Relaxed surfaces of V5Nb2MnB4Si (I4cm)

Miller indices refer to the conventional cell with roughly a = 5.8 Å, c = 17.4 Å. A slab's termination, or an adsorbate's site, needn't be the most stable one. Unless it was free, the lattice is the bulk crystal's, which may come from another functional.

A (001) slab (16 B, 4 Mn, 8 Nb, 4 Si and 20 V atoms), relaxed in r2SCAN with the first 22 atoms held:
52
Lattice="5.7901 0 0 0 5.7901 0 0 0 30.5496" pbc="T T F"
Mn 0 0 12.893
B 2.23 0.665 12.917
B 5.125 2.23 12.917
Mn 2.895 2.895 12.893
B 0.665 3.56 12.917
B 3.56 5.125 12.917
Nb 3.907 1.012 14.543
Nb 1.012 1.883 14.543
Nb 4.778 3.907 14.543
Nb 1.883 4.778 14.543
Si 0 0 16.007
Si 2.895 2.895 16.007
V 1.914 0.981 17.132
V 4.809 1.914 17.132
V 0.981 3.876 17.132
V 3.876 4.809 17.132
V 0 0 18.594
B 3.552 0.657 18.577
B 0.657 2.238 18.577
V 2.895 2.895 18.594
B 5.133 3.552 18.577
B 2.238 5.133 18.577
Si 0 0 7.357
Si 2.895 2.895 7.357
V 3.947 1.052 8.547
V 1.052 1.843 8.547
V 4.738 3.947 8.547
V 1.843 4.738 8.547
B 2.257 0.638 9.941
B 5.152 2.257 9.941
B 0.638 3.533 9.941
B 3.533 5.152 9.941
V 0 0 10.004
V 2.895 2.895 10.004
V 3.926 1.031 11.451
V 1.031 1.864 11.451
V 4.759 3.926 11.451
V 1.864 4.759 11.451
V 1.87 1.025 20.068
V 4.765 1.87 20.068
V 1.025 3.92 20.068
V 3.92 4.765 20.068
B 3.547 0.652 21.532
B 0.652 2.243 21.532
B 5.138 3.547 21.532
B 2.243 5.138 21.532
Mn 0 0 21.566
Mn 2.895 2.895 21.566
Nb 1.857 1.038 23.111
Nb 4.752 1.857 23.111
Nb 1.038 3.933 23.111
Nb 3.933 4.752 23.111

A (103) slab (24 B, 6 Mn, 12 Nb, 6 Si and 30 V atoms), relaxed in r2SCAN with the first 26 atoms held:
78
Lattice="5.7901 0 0 -2.8951 12.2346 0 0 0 25.966" pbc="T T F"
B 3.552 7.44 11.468
B -0.665 11.583 11.522
V 3.876 5.259 11.595
V -1.024 9.353 11.673
Nb 1.012 1.358 11.818
V 0 6.985 11.942
Mn 2.895 11.094 11.973
Si 2.895 3.108 12.145
V 0.981 4.597 12.253
V 1.871 8.753 12.269
Nb 3.907 0.74 12.431
B 2.238 6.508 12.393
B 0.665 10.639 12.459
B -0.657 5.385 13.507
V 4.809 3.204 13.634
B -2.23 9.528 13.561
V 3.92 7.298 13.712
Nb -1.012 11.538 13.857
V 2.895 4.93 13.981
Mn 0 9.039 14.012
Si 0 1.053 14.184
V 1.914 2.541 14.292
V 1.024 6.698 14.308
B 0.657 4.452 14.432
B 2.23 8.584 14.498
Nb 1.883 10.92 14.47
B 2.133 3.396 7.523
B -2.234 11.524 7.512
Nb 0.99 5.409 7.674
V -1.744 9.39 7.656
V 1.762 1.172 7.77
V -0.025 11.051 7.844
Si 2.869 7.206 7.859
Mn 0.036 3.003 8.127
B 3.548 2.501 8.201
V 1.007 8.805 8.208
B 2.262 10.622 8.195
V 4.819 0.619 8.274
Nb 3.832 4.836 8.297
B -0.614 9.515 9.476
B 0.658 1.387 9.561
V -1.007 7.336 9.561
V -1.869 11.384 9.696
Nb 1.906 3.443 9.802
Mn 2.893 0.884 9.903
V 2.906 9.03 9.856
Si -0.023 5.15 10.027
V 1.911 6.64 10.165
V 1.045 10.819 10.224
B 5.129 0.449 10.45
Nb 4.746 2.785 10.37
B 0.668 8.555 10.354
B 3.554 3.332 15.532
B -0.675 7.493 15.613
V 3.887 1.139 15.687
V -1.037 5.238 15.766
V 0.004 2.867 16.005
Nb -1.901 9.516 15.985
Mn 2.897 6.958 16.05
V 0.995 0.49 16.279
V 1.875 4.665 16.284
Si 0.037 11.227 16.278
B 2.246 2.396 16.443
B 0.645 6.537 16.503
Nb 1.046 8.833 16.559
V 2.107 11.349 17.572
B 5.14 1.317 17.685
V 3.878 3.206 17.706
B 3.554 5.383 17.837
Mn 0.013 4.943 17.929
Nb -1.088 7.351 17.906
V 2.891 0.845 18.067
V 1.041 2.685 18.232
V -1.202 10.816 18.302
B 0.688 0.454 18.423
B 2.199 4.481 18.452
Nb 1.775 6.713 18.475
Si 2.811 9.161 18.551

A (110) slab (24 B, 6 Mn, 12 Nb, 6 Si and 30 V atoms), relaxed in r2SCAN with the first 26 atoms held:
78
Lattice="8.1885 0 0 -4.0942 8.617 0 0 0 26.6167" pbc="T T F"
Nb 6.141 3.086 11.529
V 2.047 5.675 11.484
V 2.047 8.614 11.546
Mn 0 1.436 12.144
Mn 4.094 1.436 12.144
Si 0 4.55 12.144
Si 4.094 4.55 12.144
V 0 7.137 12.144
V 4.094 7.137 12.144
V -2.047 8.614 12.743
Nb 2.047 3.086 12.76
V -2.047 5.675 12.804
B 6.141 1.46 13.25
B 2.047 7.121 13.263
B 1.106 1.46 14.191
B 2.988 1.46 14.191
Nb -0.615 3.086 14.191
Nb 4.71 3.086 14.191
V 0.66 5.675 14.191
V 3.434 5.675 14.191
B -2.976 7.121 14.191
B -1.118 7.121 14.191
V 0.598 8.614 14.191
V 3.496 8.614 14.191
B 6.141 1.46 15.132
B 2.047 7.121 15.12
Nb 2.047 2.827 7.388
V -2.047 5.813 7.603
V 2.047 0.008 7.68
Si 0.019 4.495 7.816
Si 4.075 4.495 7.816
V -0.009 7.139 8.056
V 4.103 7.139 8.056
Mn 0.114 1.419 8.196
Mn 3.98 1.419 8.196
Nb 6.141 2.992 8.548
V 2.047 8.613 8.742
V 2.047 5.543 8.8
B 2.047 1.477 9.246
B -2.047 7.152 9.246
V -0.649 5.658 10.047
V 4.743 5.658 10.047
V 0.585 0.003 10.129
V 3.509 0.003 10.129
B 5.218 1.481 10.109
B 7.065 1.481 10.109
Nb 0.611 3.115 10.058
Nb 3.484 3.115 10.058
B 1.121 7.099 10.076
B 2.973 7.099 10.076
B -2.047 7.102 11.046
B 2.047 1.489 11.066
V 2.047 0.004 15.612
Nb 2.047 3.093 15.623
V -2.047 5.642 15.556
Mn 0.012 1.454 16.192
Mn 4.082 1.454 16.192
V -0.005 7.133 16.199
V 4.099 7.133 16.199
Si 0.005 4.519 16.319
Si 4.089 4.519 16.319
V 2.047 8.615 16.851
Nb 6.141 3.065 16.955
V 2.047 5.687 16.966
B -2.047 7.144 17.225
B 2.047 1.458 17.267
V 0.595 0.002 18.181
V 3.499 0.002 18.181
B 5.216 1.403 18.194
B 7.067 1.403 18.194
V -0.596 5.87 18.244
V 4.69 5.87 18.244
B 1.137 7.159 18.204
B 2.957 7.159 18.204
Nb 0.55 2.87 18.337
Nb 3.544 2.87 18.337
B 2.047 1.363 19.028
B -2.047 7.176 18.962

A (114) slab (32 B, 8 Mn, 16 Nb, 8 Si and 40 V atoms), relaxed in r2SCAN with the first 38 atoms held:
104
Lattice="8.1885 0 0 4.0942 11.8871 0 0 0 26.5143" pbc="T T F"
V 4.094 11.42 11.18
V 8.188 11.42 11.18
B 1.106 3.074 11.721
B 2.988 3.074 11.721
V 4.754 8.95 11.657
V 7.528 8.95 11.657
V 2.047 1.016 11.764
Nb 2.047 5.239 11.803
B 6.141 10.638 11.979
B 6.141 2.426 12.403
Si 4.094 6.724 12.366
Si 8.188 6.724 12.366
V 6.141 0.191 12.631
V 10.236 7.994 12.662
B 9.307 9.998 12.653
B 11.164 9.998 12.653
Nb 4.71 4.253 12.841
Nb 7.573 4.253 12.841
Mn 4.094 1.647 13.188
Mn 8.188 1.647 13.188
B 6.141 9.358 13.326
V 6.141 7.085 13.619
V 4.693 11.08 13.681
V 7.59 11.08 13.681
Nb 2.047 3.267 13.879
B 2.047 0.902 14.007
V 4.094 8.6 14.148
V 8.188 8.6 14.148
V 3.434 6.13 14.625
V 8.849 6.13 14.625
B 5.2 0.254 14.689
B 7.082 0.254 14.689
V 10.236 10.082 14.731
Nb 6.141 2.419 14.771
B 10.236 7.817 14.947
Si 4.094 3.904 15.334
Si 8.188 3.904 15.334
B 6.141 11.493 15.371
B 2.047 3.113 7.474
V 2.047 1.026 7.746
V 3.454 4.746 7.98
V 8.828 4.746 7.98
Nb 10.236 8.777 8.09
V 4.074 2.309 8.197
V 8.209 2.309 8.197
B 10.236 6.362 8.151
B 5.26 5.752 8.781
B 7.023 5.752 8.781
V 8.736 11.83 8.757
V 11.735 11.83 8.757
V 6.141 3.766 8.931
Nb 6.141 7.978 8.875
B 6.141 1.511 8.994
Si 4.162 9.557 9.255
Si 8.121 9.557 9.255
B 2.047 5.254 9.538
B 1.12 0.967 9.703
B 2.974 0.967 9.703
V 2.047 3.014 9.717
Nb 3.53 7.102 9.768
Nb 8.753 7.102 9.768
V 6.141 10.845 9.779
Mn 4.102 4.421 10.238
Mn 8.181 4.421 10.238
B 6.141 0.264 10.338
V 10.236 9.847 10.575
V 4.7 2.008 10.727
V 7.583 2.008 10.727
Nb 6.141 6.101 10.92
B 6.141 3.712 11.087
V 6.141 5.183 15.506
B 5.212 7.175 15.596
B 7.071 7.175 15.596
V 6.141 9.265 15.591
Nb 0.616 1.422 15.869
Nb 3.478 1.422 15.869
Mn 4.074 10.702 16.134
Mn 8.209 10.702 16.134
B 10.236 6.533 16.259
V 2.047 4.233 16.487
V 3.515 8.252 16.656
V 8.767 8.252 16.656
B 10.236 9.984 16.933
Nb 6.141 0.481 16.991
V 4.108 5.756 17.162
V 8.174 5.756 17.162
V 4.691 3.372 17.635
V 7.591 3.372 17.635
V 6.141 7.273 17.604
B 6.141 5.013 17.733
B 5.252 9.33 17.691
B 7.03 9.33 17.691
Nb 6.141 11.478 17.731
V 2.047 2.433 18.346
V 10.236 6.476 18.402
B 10.236 8.688 18.38
Si 4.092 1.125 18.528
Si 8.191 1.125 18.528
B 2.896 4.406 18.486
B 9.387 4.406 18.486
Nb 8.761 10.441 18.631
Nb 11.711 10.441 18.631
Mn 4.016 7.882 18.803
Mn 8.266 7.882 18.803
